Relaxed structures from a DFT study of a vacancy of Si in ZrSiO4 (I41/amd)

They can include metastable forms, forms that only their symmetry keeps from distorting, and reference structures, such as a clean host or a free molecule. Many lattices were held, and may come from another functional. Learned potentials proposed many of the starting structures, and made any amorphous part.

A supercell with the defect (120 O, 29 Si and 30 Zr atoms, charge -3, net moment 1 μB), relaxed in HSE06:
179
Lattice="-9.9342 3.3114 -8.982 3.3114 9.9342 8.982 9.9342 -3.3114 -8.982" pbc="T T T"
O 0.004 0.454 -16.81
Si 0.008 1.672 -15.729
O -1.201 1.675 -14.656
O 1.229 1.668 -14.656
Zr -3.314 1.536 -14.258
O 3.301 -0.436 -13.806
O 0.002 3.752 -13.133
Zr -0.022 1.642 -12.728
O -4.543 1.673 -12.306
O -2.085 1.673 -12.307
O 2.089 1.666 -12.311
O 2.078 4.966 -11.651
Si -3.314 1.666 -11.251
Zr 6.613 -1.647 -11.248
Si 3.303 1.658 -11.232
Zr 0.005 4.979 -11.215
O 0.004 0.466 -10.808
O -6.628 2.889 -10.799
O 0.001 2.896 -10.79
O 3.307 0.445 -10.154
O -3.31 2.891 -10.17
O 3.296 2.87 -10.15
O 3.311 7.064 -10.146
Si 0 1.668 -9.728
Si 6.622 1.655 -9.729
Zr -3.305 4.957 -9.726
Zr 3.341 4.97 -9.74
O 5.391 -1.597 -9.363
O 7.838 -1.598 -9.356
O -5.403 4.965 -9.309
O -1.211 4.985 -9.295
O 1.223 4.987 -9.302
O 5.379 4.963 -9.26
O 5.398 1.665 -8.658
O 1.236 8.3 -8.674
O -1.211 1.662 -8.643
O 1.217 1.655 -8.647
Si 6.61 -1.582 -8.291
Zr -3.318 1.613 -8.245
Zr 3.316 1.655 -8.236
Si -6.621 4.967 -8.235
Si 0.01 4.992 -8.215
Zr 3.289 8.278 -8.222
O 3.306 -0.428 -7.817
O -3.319 3.738 -7.826
O 3.31 3.742 -7.815
O -3.319 6.172 -7.811
O 3.313 6.182 -7.804
O 6.613 -0.391 -7.2
O 0.008 3.743 -7.166
O -6.628 3.751 -7.159
O -6.615 6.182 -7.156
O 6.606 3.748 -7.121
O 0.004 6.194 -7.125
O 6.602 6.186 -7.127
Zr -0.003 1.637 -6.741
Zr 6.629 1.646 -6.711
Si -3.319 4.947 -6.741
Si 3.317 4.958 -6.737
Zr -0.002 8.411 -6.611
O -4.538 1.675 -6.31
O -2.087 1.671 -6.309
O 2.092 1.652 -6.313
O 4.523 1.664 -6.317
O 8.721 1.65 -6.308
O -4.541 8.278 -6.308
O -2.131 8.286 -6.344
O 2.127 8.292 -6.343
O 4.536 8.287 -6.31
O -2.106 4.92 -5.665
O 2.105 4.924 -5.661
O -4.54 4.952 -5.666
O 4.533 4.958 -5.657
O 8.723 4.967 -5.658
Si -3.314 1.662 -5.246
Si 3.311 1.654 -5.237
Si 9.938 1.651 -5.234
Zr 0.002 4.907 -5.25
Zr -6.628 4.965 -5.239
Zr 6.631 4.968 -5.236
Si -3.311 8.278 -5.231
Si 3.307 8.284 -5.23
O 0 6.954 -5.031
O -0.001 9.577 -5.008
O 0.002 0.408 -4.815
O 6.623 0.461 -4.83
O 0.01 2.825 -4.828
O 6.631 2.89 -4.796
O -6.624 7.055 -4.816
O 6.62 7.064 -4.818
O 3.307 0.437 -4.162
O -3.313 2.873 -4.161
O 3.317 2.869 -4.157
O 9.933 2.873 -4.158
O -3.329 7.036 -4.192
O 3.325 7.041 -4.19
O -3.333 9.508 -4.177
O 3.329 9.515 -4.179
Zr 9.935 4.969 -3.752
Si 0.006 1.621 -3.741
Si 6.628 1.651 -3.742
Zr -3.309 4.987 -3.743
Zr 3.311 4.986 -3.744
Si -6.619 8.268 -3.727
Si 6.607 8.281 -3.739
O -1.214 4.938 -3.342
O 1.219 4.937 -3.34
O -5.413 4.96 -3.327
O 5.41 4.961 -3.322
O 7.844 4.973 -3.318
O -1.216 1.635 -2.679
O 1.223 1.638 -2.668
O 5.41 1.658 -2.661
O 7.843 1.662 -2.655
O 5.416 8.28 -2.653
O 7.848 8.28 -2.692
O -1.315 8.24 -2.579
O 1.31 8.243 -2.58
O -5.425 8.268 -2.645
Zr 3.32 1.652 -2.251
Si 0.003 4.947 -2.263
Si 6.624 4.963 -2.242
Zr -3.178 8.28 -2.215
Zr 3.172 8.279 -2.217
O 3.314 3.733 -1.818
O -3.31 3.753 -1.833
O 9.933 3.764 -1.824
O -3.322 6.167 -1.832
O 3.321 6.156 -1.829
O 9.934 6.195 -1.831
O -3.323 10.396 -1.824
O 0.006 3.72 -1.196
O 6.621 3.743 -1.17
O 0.004 6.127 -1.163
O 6.623 6.182 -1.172
O -0.004 10.415 -1.166
Zr -0.003 8.271 -1.068
Zr -0.001 1.662 -0.752
Zr 6.588 8.278 -0.774
Si 3.318 4.955 -0.745
Si 9.933 4.983 -0.735
Si -3.321 11.6 -0.745
O 2.098 1.66 -0.33
O -2.098 8.283 -0.255
O 2.092 8.279 -0.258
O 4.549 8.277 -0.285
O -2.097 4.969 0.33
O 2.104 4.954 0.338
O 4.535 4.958 0.333
O 8.698 4.981 0.309
O -4.537 11.597 0.334
O -2.107 11.6 0.336
Zr 0 5.008 0.744
Zr 6.643 4.967 0.759
Si -3.322 8.276 0.774
Si 3.318 8.273 0.768
O 0.007 2.885 1.155
O 0.003 7.02 1.207
O 6.621 7.067 1.157
O 0 9.543 1.218
O 9.927 7.108 1.695
O 3.328 7.054 1.852
O 3.328 9.491 1.852
Si 0.001 8.278 2.213
Si 6.612 8.282 2.236
Zr 3.318 4.964 2.254
Zr -3.323 11.587 2.251
O 1.228 4.952 2.68
O 1.215 8.272 3.323
O 5.395 8.279 3.316
O 7.821 8.291 3.31
Zr 3.307 8.259 3.747
O 3.305 6.173 4.173
O 0.002 10.373 4.807
Zr 6.637 8.256 5.234
O 2.092 8.271 5.665
O 4.526 8.276 5.658
Si 3.314 8.277 6.739
O 3.317 9.502 7.806
